Relaxed structures: TaNi4P2

Films of TaNi4P2 with (001) faces were cut to different thicknesses. Each has the bulk's composition, and bare surfaces. Indices refer to the conventional cell of the ordered crystal (P42/mnm). The in-plane lattice was held at the bulk's, and all atoms relaxed.

The (001) surface of TaNi4P2 (P42/mnm), 3.5 Å film, relaxed in r2SCAN:
14
Lattice="6.7848 0 0 0 6.7848 0 0 0 14.7481" pbc="T T F"
P 1.772 1.772 6.355
P 5.013 5.013 6.355
Ni 3.935 1.148 6.542
Ni 5.636 2.85 6.542
Ni 1.148 3.935 6.542
Ni 2.85 5.636 6.542
Ta 0 0 7.186
Ta 3.392 3.392 7.562
Ni 2.244 0.542 8.206
Ni 0.542 2.244 8.206
Ni 6.243 4.541 8.206
Ni 4.541 6.243 8.206
P 5.164 1.621 8.393
P 1.621 5.164 8.393

The (001) surface of TaNi4P2 (P42/mnm), 3.5 Å film, relaxed in PBEsol:
14
Lattice="6.7606 0 0 0 6.7606 0 0 0 14.7481" pbc="T T F"
P 1.769 1.769 6.366
P 4.992 4.992 6.366
Ni 3.932 1.13 6.537
Ni 5.631 2.828 6.537
Ni 1.13 3.932 6.537
Ni 2.828 5.631 6.537
Ta 0 0 7.173
Ta 3.38 3.38 7.575
Ni 2.251 0.552 8.211
Ni 0.552 2.251 8.211
Ni 6.209 4.51 8.211
Ni 4.51 6.209 8.211
P 5.149 1.612 8.382
P 1.612 5.149 8.382

The (001) surface of TaNi4P2 (P42/mnm), 5.2 Å film, relaxed in r2SCAN:
21
Lattice="6.7848 0 0 0 6.7848 0 0 0 16.4962" pbc="T T F"
P 1.839 1.839 6.39
P 4.946 4.946 6.39
Ni 3.925 1.13 6.556
Ni 5.655 2.86 6.556
Ni 1.13 3.925 6.556
Ni 2.86 5.655 6.556
Ta 0 0 6.894
Ni 2.276 0.588 8.248
P 5.228 1.557 8.248
Ni 0.588 2.276 8.248
Ta 3.392 3.392 8.248
Ni 6.197 4.509 8.248
P 1.557 5.228 8.248
Ni 4.509 6.197 8.248
Ta 0 0 9.602
Ni 3.925 1.13 9.941
Ni 5.655 2.86 9.941
Ni 1.13 3.925 9.941
Ni 2.86 5.655 9.941
P 1.839 1.839 10.106
P 4.946 4.946 10.106

The (001) surface of TaNi4P2 (P42/mnm), 5.2 Å film, relaxed in PBEsol:
21
Lattice="6.7606 0 0 0 6.7606 0 0 0 16.4962" pbc="T T F"
P 1.835 1.835 6.394
P 4.926 4.926 6.394
Ni 3.922 1.115 6.547
Ni 5.645 2.839 6.547
Ni 1.115 3.922 6.547
Ni 2.839 5.645 6.547
Ta 0 0 6.888
Ni 2.277 0.595 8.248
P 5.209 1.552 8.248
Ni 0.595 2.277 8.248
Ta 3.38 3.38 8.248
Ni 6.165 4.484 8.248
P 1.552 5.209 8.248
Ni 4.484 6.165 8.248
Ta 0 0 9.609
Ni 3.922 1.115 9.949
Ni 5.645 2.839 9.949
Ni 1.115 3.922 9.949
Ni 2.839 5.645 9.949
P 1.835 1.835 10.102
P 4.926 4.926 10.102

The (001) surface of TaNi4P2 (P42/mnm), 7.0 Å film, relaxed in r2SCAN:
28
Lattice="6.7848 0 0 0 6.7848 0 0 0 18.2443" pbc="T T F"
P 1.81 1.81 6.383
P 4.975 4.975 6.383
Ni 3.911 1.135 6.553
Ni 5.65 2.874 6.553
Ni 1.135 3.911 6.553
Ni 2.874 5.65 6.553
Ta 0 0 6.894
P 5.254 1.53 8.209
P 1.53 5.254 8.209
Ni 2.262 0.584 8.274
Ni 0.584 2.262 8.274
Ta 3.392 3.392 8.276
Ni 6.2 4.522 8.274
Ni 4.522 6.2 8.274
Ta 0 0 9.968
Ni 3.977 1.13 9.97
P 1.862 1.862 10.035
Ni 5.655 2.808 9.97
Ni 1.13 3.977 9.97
P 4.923 4.923 10.035
Ni 2.808 5.655 9.97
Ta 3.392 3.392 11.35
Ni 2.257 0.519 11.692
Ni 0.519 2.257 11.692
Ni 6.266 4.527 11.692
Ni 4.527 6.266 11.692
P 5.202 1.583 11.861
P 1.583 5.202 11.861

The (001) surface of TaNi4P2 (P42/mnm), 7.0 Å film, relaxed in PBEsol:
28
Lattice="6.7606 0 0 0 6.7606 0 0 0 18.2443" pbc="T T F"
P 1.811 1.811 6.392
P 4.95 4.95 6.392
Ni 3.907 1.123 6.549
Ni 5.637 2.853 6.549
Ni 1.123 3.907 6.549
Ni 2.853 5.637 6.549
Ta 0 0 6.877
P 5.243 1.518 8.212
P 1.518 5.243 8.212
Ni 2.259 0.587 8.274
Ni 0.587 2.259 8.274
Ta 3.38 3.38 8.256
Ni 6.174 4.502 8.274
Ni 4.502 6.174 8.274
Ta 0 0 9.989
Ni 3.967 1.121 9.971
P 1.863 1.863 10.032
Ni 5.639 2.794 9.971
Ni 1.121 3.967 9.971
P 4.898 4.898 10.032
Ni 2.794 5.639 9.971
Ta 3.38 3.38 11.367
Ni 2.257 0.527 11.696
Ni 0.527 2.257 11.696
Ni 6.234 4.504 11.696
Ni 4.504 6.234 11.696
P 5.191 1.569 11.853
P 1.569 5.191 11.853

The (001) surface of TaNi4P2 (P42/mnm), 8.7 Å film, relaxed in r2SCAN:
35
Lattice="6.7848 0 0 0 6.7848 0 0 0 19.9924" pbc="T T F"
P 1.815 1.815 6.394
P 4.97 4.97 6.394
Ni 3.908 1.139 6.553
Ni 5.646 2.877 6.553
Ni 1.139 3.908 6.553
Ni 2.877 5.646 6.553
Ta 0 0 6.91
P 5.246 1.539 8.219
Ta 3.392 3.392 8.209
P 1.539 5.246 8.219
Ni 2.251 0.566 8.274
Ni 0.566 2.251 8.274
Ni 6.219 4.534 8.274
Ni 4.534 6.219 8.274
Ta 0 0 9.996
Ni 3.961 1.149 9.996
P 1.923 1.923 9.996
Ni 5.636 2.824 9.996
Ni 1.149 3.961 9.996
P 4.862 4.862 9.996
Ni 2.824 5.636 9.996
Ni 2.251 0.566 11.718
Ni 0.566 2.251 11.718
Ni 6.219 4.534 11.718
Ni 4.534 6.219 11.718
P 5.246 1.539 11.773
Ta 3.392 3.392 11.783
P 1.539 5.246 11.773
Ta 0 0 13.082
Ni 3.908 1.139 13.44
Ni 5.646 2.877 13.44
Ni 1.139 3.908 13.44
Ni 2.877 5.646 13.44
P 1.815 1.815 13.598
P 4.97 4.97 13.598

The (001) surface of TaNi4P2 (P42/mnm), 8.7 Å film, relaxed in PBEsol:
35
Lattice="6.7606 0 0 0 6.7606 0 0 0 19.9924" pbc="T T F"
P 1.815 1.815 6.4
P 4.946 4.946 6.4
Ni 3.904 1.125 6.547
Ni 5.635 2.857 6.547
Ni 1.125 3.904 6.547
Ni 2.857 5.635 6.547
Ta 0 0 6.895
P 5.231 1.53 8.221
Ta 3.38 3.38 8.211
P 1.53 5.231 8.221
Ni 2.25 0.57 8.273
Ni 0.57 2.25 8.273
Ni 6.19 4.511 8.273
Ni 4.511 6.19 8.273
Ta 0 0 9.996
Ni 3.952 1.139 9.996
P 1.92 1.92 9.996
Ni 5.622 2.808 9.996
Ni 1.139 3.952 9.996
P 4.841 4.841 9.996
Ni 2.808 5.622 9.996
Ni 2.25 0.57 11.72
Ni 0.57 2.25 11.72
Ni 6.19 4.511 11.72
Ni 4.511 6.19 11.72
P 5.231 1.53 11.771
Ta 3.38 3.38 11.781
P 1.53 5.231 11.771
Ta 0 0 13.097
Ni 3.904 1.125 13.445
Ni 5.635 2.857 13.445
Ni 1.125 3.904 13.445
Ni 2.857 5.635 13.445
P 1.815 1.815 13.592
P 4.946 4.946 13.592
